Relaxed structures: In0.3125Ga0.6875As/In0.5625Al0.4375As on InP(001)

Each layer is strained to the substrate's lattice, and an alloy is one quasirandom cell.

A superlattice of the two layers (Al11As48Ga15In22), relaxed in r2SCAN:
96
Lattice="8.3226 0 0 0 8.3226 0 0 0 34.8034" pbc="T T T"
In 0.016 4.199 0.726
Ga 4.153 4.205 0.741
In 0.017 8.28 0.679
In 4.146 8.291 0.727
As 2.171 4.163 2.242
As 6.154 4.271 2.165
As 6.256 8.217 2.231
As 2.07 0.004 2.311
In 6.232 2.097 3.628
Ga 2.096 6.232 3.64
Ga 6.229 6.229 3.627
Ga 2.098 2.095 3.654
As 4.178 6.244 5.007
As 8.308 6.227 4.986
As 0.089 2.089 5.088
As 4.077 2.078 5.109
Ga 0.001 4.19 6.396
Ga 4.162 4.192 6.399
Ga 0.001 8.288 6.402
Ga 4.161 8.29 6.406
As 2.08 4.26 7.717
As 2.092 8.221 7.742
As 6.228 0.002 7.794
As 6.243 4.16 7.77
In 2.097 2.093 9.177
Ga 6.226 2.098 9.173
Ga 2.094 6.225 9.154
Ga 6.23 6.226 9.156
As 0.013 6.247 10.474
As 4.148 6.156 10.541
As 8.224 2.069 10.589
As 4.258 2.178 10.658
In 0.008 4.197 12.081
Ga 4.165 4.206 12.063
In 0.008 8.281 12.114
In 4.16 8.292 12.07
As 6.144 4.27 13.512
As 2.185 4.161 13.568
As 6.222 8.217 13.634
As 2.111 0.005 13.688
Ga 2.133 2.113 15.009
In 6.205 2.116 15.005
Ga 2.126 6.213 14.991
Ga 6.2 6.208 14.998
As 8.316 6.224 16.278
As 0.104 2.086 16.388
As 4.172 6.149 16.419
As 4.069 2.171 16.527
Al 4.156 4.192 17.917
In 8.321 4.192 17.905
In 0 8.281 17.908
In 4.162 8.288 17.954
As 2.173 4.277 19.35
As 6.145 4.16 19.384
As 6.254 0.003 19.538
As 2.068 8.218 19.503
Al 6.229 2.13 20.82
Al 6.229 6.194 20.809
In 2.091 2.134 20.86
Al 2.092 6.194 20.854
As 4.174 6.138 22.187
As 8.308 6.123 22.167
As 4.284 2.179 22.302
As 8.2 2.188 22.281
Al 4.198 4.194 23.695
Al 8.284 4.192 23.692
In 4.201 8.285 23.694
In 8.275 8.283 23.692
As 2.08 4.166 24.985
As 6.241 4.278 25.108
As 2.086 0.004 25.191
As 6.229 8.219 25.317
In 2.1 2.146 26.665
In 6.225 2.143 26.665
In 2.099 6.185 26.667
Al 6.228 6.189 26.666
As 8.212 6.222 28.086
As 8.321 2.086 28.202
As 4.276 6.117 28.156
As 4.166 2.195 28.273
Al 4.201 4.193 29.687
In 8.278 4.192 29.712
In 4.201 8.285 29.655
In 8.273 8.279 29.707
As 2.185 4.275 31.082
As 6.13 4.164 31.231
As 2.101 8.216 31.193
As 6.206 0.002 31.34
In 2.119 2.121 32.583
Al 6.196 2.118 32.636
Al 2.117 6.206 32.576
Al 6.2 6.21 32.629
As 0.021 6.217 33.869
As 8.234 2.098 33.989
As 4.133 6.147 34.012
As 4.243 2.185 34.129
